Relaxed structures: P21/c Ba2TiO4(10-1) on F-43m NbRuSb(110)

1 cell of Ba2TiO4(10-1) on 3 of NbRuSb(110), with [010] along [1-1-2]; the film is strained by +1.5% and −1.6% in the plane and +0.2% along its normal. The learned potential PET-MAD placed the film on the substrate, for up to three pairs of terminations. DFT then relaxed up to 6 Å on each side of the interface, with the rest of the substrate held and the rest of the film rigid, and the same atoms of each slab alone.

The interface (24 Ba, 33 Nb, 48 O, 33 Ru, 33 Sb and 12 Ti atoms), relaxed in r2SCAN+rVV10:
183
Lattice="4.3486 6.1499 0 -8.6973 6.1499 0 0 0 56" pbc="T T F"
Sb -4.35 3.187 7.318
Sb -0.001 3.187 7.318
Sb -4.35 9.337 7.318
Nb 0 0.055 7.606
Ru -2.171 1.536 7.628
Nb -4.349 6.205 7.606
Nb 0 6.205 7.606
Ru -6.52 7.686 7.628
Ru -2.171 7.686 7.628
Nb -2.174 3.064 9.574
Ru -4.349 4.665 9.633
Ru 0 4.665 9.633
Nb -6.523 9.214 9.574
Nb -2.174 9.214 9.574
Ru -4.349 10.815 9.633
Sb -6.522 6.14 9.699
Sb -2.174 6.14 9.699
Sb 2.175 6.14 9.699
Nb 0 0.014 11.836
Ru -2.175 1.543 11.836
Sb -4.349 3.084 11.792
Sb 0 3.084 11.792
Nb -4.348 6.164 11.836
Nb 0 6.164 11.836
Ru -6.524 7.693 11.836
Ru -2.175 7.693 11.836
Sb -4.349 9.234 11.792
Nb -2.174 3.075 13.983
Nb 2.174 3.075 13.983
Ru -4.349 4.612 13.983
Ru 0 4.612 13.983
Sb -6.523 6.15 13.983
Sb -2.174 6.15 13.983
Sb 2.174 6.15 13.983
Nb -2.174 9.225 13.983
Ru -4.349 10.762 13.983
Nb 0 0 16.157
Ru -2.174 1.538 16.157
Sb -4.349 3.075 16.157
Sb 0 3.075 16.157
Nb -4.349 6.15 16.157
Nb 0 6.15 16.157
Ru -6.523 7.687 16.157
Ru -2.174 7.687 16.157
Sb -4.349 9.225 16.157
Nb -2.174 3.075 18.332
Nb 2.174 3.075 18.332
Ru -4.349 4.612 18.332
Ru 0 4.612 18.332
Sb -6.523 6.15 18.332
Sb -2.174 6.15 18.332
Sb 2.174 6.15 18.332
Nb -2.174 9.225 18.332
Ru -4.349 10.762 18.332
Nb 0 0 20.506
Ru -2.174 1.538 20.506
Sb -4.349 3.075 20.506
Sb 0 3.075 20.506
Nb -4.349 6.15 20.506
Nb 0 6.15 20.506
Ru -6.523 7.687 20.506
Ru -2.174 7.687 20.506
Sb -4.349 9.225 20.506
Nb -2.174 3.075 22.68
Nb 2.174 3.075 22.68
Ru -4.349 4.612 22.68
Ru 0 4.612 22.68
Sb -6.523 6.15 22.68
Sb -2.174 6.15 22.68
Sb 2.174 6.15 22.68
Nb -2.174 9.225 22.68
Ru -4.349 10.762 22.68
Sb -0.008 3.059 24.839
Nb 4.333 6.139 24.848
Ru -6.53 7.671 24.843
Ru -2.199 7.677 24.847
Sb -4.366 9.217 24.836
Nb -4.359 6.137 24.856
Nb -0.002 6.146 24.852
Ru 2.157 7.685 24.86
Sb -0.022 9.221 24.872
Ru -0.04 4.602 27.008
Sb -6.566 6.086 26.971
Sb -2.207 6.122 26.983
Sb 2.174 6.092 27.008
Nb -6.541 9.182 27.037
Ru -4.372 10.75 26.996
Nb -2.167 3.049 27.052
Ru -4.364 4.596 27.08
Nb -2.264 9.2 27.068
Ru -6.579 7.7 29.024
Nb -0.051 6.088 29.128
Nb -4.423 6.325 29.102
Ru -2.294 7.692 29.087
Sb -0.002 9.008 29.07
Sb -0.105 3.128 29.249
Ru 2.18 7.498 29.186
Nb -8.65 6.192 29.295
Sb -4.464 9.388 29.265
O -1.354 6.25 30.664
O -4.605 5.481 30.85
O -7.81 6.197 31.291
Ti -6.072 5.901 31.945
Ba -2.705 4.052 31.976
Ba 2.441 6.303 32.315
Ba 1.111 2.787 32.355
Ti -0.791 6.785 32.369
Ba -3.607 9.091 32.396
O -5.539 7.376 32.748
O 0.428 8.03 32.76
O -0.055 5.202 32.906
O -6.178 4.744 33.352
O -2.209 7.098 33.454
O -5.693 10.336 33.702
O -0.818 1.932 33.867
O -2.938 3.927 34.852
Ba -4.175 6.402 35.09
Ti -2.046 2.364 35.177
Ba -8.027 5.993 35.185
Ba -1.056 8.868 35.275
Ti -5.647 9.471 35.33
O -6.53 7.934 35.371
Ba -0.196 5.051 35.462
O 1.221 7.15 35.561
O -3.862 9.19 35.639
O 2.356 4.354 36.635
O -1.177 2.724 36.738
O -2.009 6.59 36.752
O -5.524 4.964 36.862
O -7.987 6.272 37.809
O -0.004 8.288 38.048
Ba 2.249 6.561 38.118
Ba -2.985 4.225 38.178
Ti -6.247 5.932 38.22
Ti -1.15 6.941 38.325
Ba 0.942 2.865 38.412
Ba -3.853 9.451 38.355
O -5.387 7.48 38.5
O -0.286 5.377 38.719
O -2.285 7.324 39.686
O 2.832 4.547 39.806
O -6.316 4.989 39.785
O -1.191 2.196 39.907
O -3.183 4.158 40.863
O -6.8 8.204 41.091
Ba -8.332 6.232 41.23
Ba -4.423 6.662 41.173
Ti -2.334 2.587 41.262
Ba -0.498 5.305 41.408
Ti -5.933 9.748 41.369
O 0.86 7.397 41.538
Ba -1.384 9.119 41.469
O -4.193 9.401 41.774
O 2.055 4.566 42.733
O -1.478 2.937 42.836
O -2.31 6.803 42.85
O -5.825 5.176 42.961
O -8.334 6.494 43.837
Ba 1.96 6.772 44.242
O -0.339 8.51 44.224
Ba -3.283 4.439 44.288
Ti -6.593 6.184 44.264
Ti -1.476 7.151 44.445
Ba -4.232 9.765 44.456
Ba 0.574 3.073 44.625
O -5.749 7.732 44.622
O -0.555 5.642 44.913
O -2.689 7.573 45.737
O 2.416 4.639 45.817
O -6.546 5.263 45.816
O -1.731 2.422 46.116
O -3.683 4.569 46.918
Ba -4.85 6.938 47.027
Ba -1.763 9.415 47.289
O 1.623 2.44 47.51
Ti -2.779 3.095 47.478
Ti 2.698 3.927 47.472
O -4.297 9.462 47.53
Ba -0.164 5.547 47.711
O 0.299 8.028 47.966
Ba -0.432 1.166 48.237
O 2.263 5.278 48.576
O -1.516 3.441 48.706

The strained slab of P21/c Ba2TiO4(10-1) alone (24 Ba, 48 O and 12 Ti atoms), relaxed in r2SCAN+rVV10:
84
Lattice="4.3486 6.1499 0 -8.6973 6.1499 0 0 0 32" pbc="T T F"
O -2.161 5.99 7.1
O -1.594 10.325 7.167
Ba -3.222 8.285 7.585
O 0.355 7.567 7.853
Ba -3.532 3.907 8.113
O -5.309 7.016 8.245
Ti -6.365 5.517 8.29
O -8.071 6.114 8.275
Ti -0.902 6.335 8.333
Ba 2.432 6.178 8.534
Ba 1.191 2.494 8.754
O 0.012 4.866 8.892
O -1.952 7.008 9.691
O -6.043 4.784 9.934
O -0.959 1.861 10.047
O 2.886 4.167 9.966
O -3.102 3.8 10.883
Ba -4.235 6.354 11.181
O -6.605 7.861 11.169
Ti -2.174 2.292 11.336
Ba -8.091 5.802 11.324
Ba -0.37 5.003 11.52
O 1.037 7.081 11.542
Ti -5.754 9.406 11.521
Ba -1.261 8.81 11.551
O -4.005 9.1 11.938
O 2.182 4.26 12.83
O -1.351 2.631 12.933
O -2.183 6.497 12.947
O -5.698 4.87 13.057
O -8.161 6.179 14.004
O -0.178 8.194 14.243
Ba 2.074 6.468 14.313
Ba -3.159 4.132 14.373
Ti -6.422 5.839 14.415
Ti -1.324 6.848 14.52
Ba -4.027 9.358 14.55
Ba 0.767 2.772 14.607
O -5.561 7.386 14.695
O -0.46 5.283 14.915
O -2.459 7.231 15.881
O 2.658 4.453 16.001
O -6.49 4.895 15.98
O -1.365 2.103 16.102
O -3.358 4.065 17.058
O -6.974 8.11 17.286
Ba -8.507 6.139 17.425
Ba -4.597 6.569 17.369
Ti -2.508 2.494 17.457
Ba -0.672 5.212 17.603
Ti -6.107 9.655 17.564
O 0.686 7.304 17.733
Ba -1.558 9.026 17.664
O -4.367 9.308 17.969
O 1.881 4.473 18.928
O -1.652 2.844 19.031
O -2.485 6.71 19.045
O -5.999 5.083 19.156
O -8.508 6.401 20.032
Ba 1.786 6.679 20.437
O -0.514 8.417 20.419
Ba -3.458 4.346 20.483
Ti -6.767 6.091 20.459
Ti -1.651 7.058 20.64
Ba -4.407 9.671 20.651
Ba 0.4 2.98 20.82
O -5.923 7.639 20.817
O -0.729 5.549 21.108
O -2.863 7.479 21.932
O 2.242 4.546 22.012
O -6.72 5.17 22.011
O -1.906 2.329 22.311
O -3.857 4.476 23.113
Ba -5.024 6.845 23.222
Ba -1.938 9.322 23.484
O 1.449 2.346 23.705
Ti -2.954 3.002 23.673
Ti 2.524 3.833 23.668
O -4.472 9.369 23.725
Ba -0.339 5.454 23.906
O 0.125 7.935 24.161
Ba -0.606 1.073 24.432
O 2.089 5.184 24.771
O -1.69 3.347 24.901
